Relaxed crystal structures

Cs2LiAlF6 (P-3m1), relaxed in r2SCAN+rVV10:
{"group": "P-3m1", "cell": {"a": 6.121, "c": 4.927}, "sites": [["Cs", "2d", "1/3", "2/3", 0.2246], ["Li", "1a", 0, 0, 0], ["Al", "1b", 0, 0, 0.5], ["F", "6i", 0.1361, 0.8639, 0.7223]]}

LiBF4 (P63), relaxed in r2SCAN+rVV10:
{"group": "P6_3", "cell": {"a": 4.847, "c": 8.736}, "sites": [["B", "2b", "1/3", "2/3", 0], ["Li", "2b", "1/3", "2/3", 0.369], ["F", "2b", "1/3", "2/3", 0.1599], ["F", "6c", 0.5953, 0.6474, 0.9464]]}

LiBF4 (Cc), relaxed in r2SCAN+rVV10:
{"group": "Cc", "cell": {"a": 4.767, "b": 8.353, "c": 8.225, "beta": 89.85}, "sites": [["B", "4a", 0, 0.3396, 0], ["Li", "4a", -0.0006, 0.3332, 0.3697], ["F", "4a", 0.1134, 0.3498, 0.1563], ["F", "4a", 0.2172, 0.3174, 0.8872], ["F", "4a", 0.8569, 0.4813, 0.9623], ["F", "4a", 0.813, 0.2109, 0.993]]}
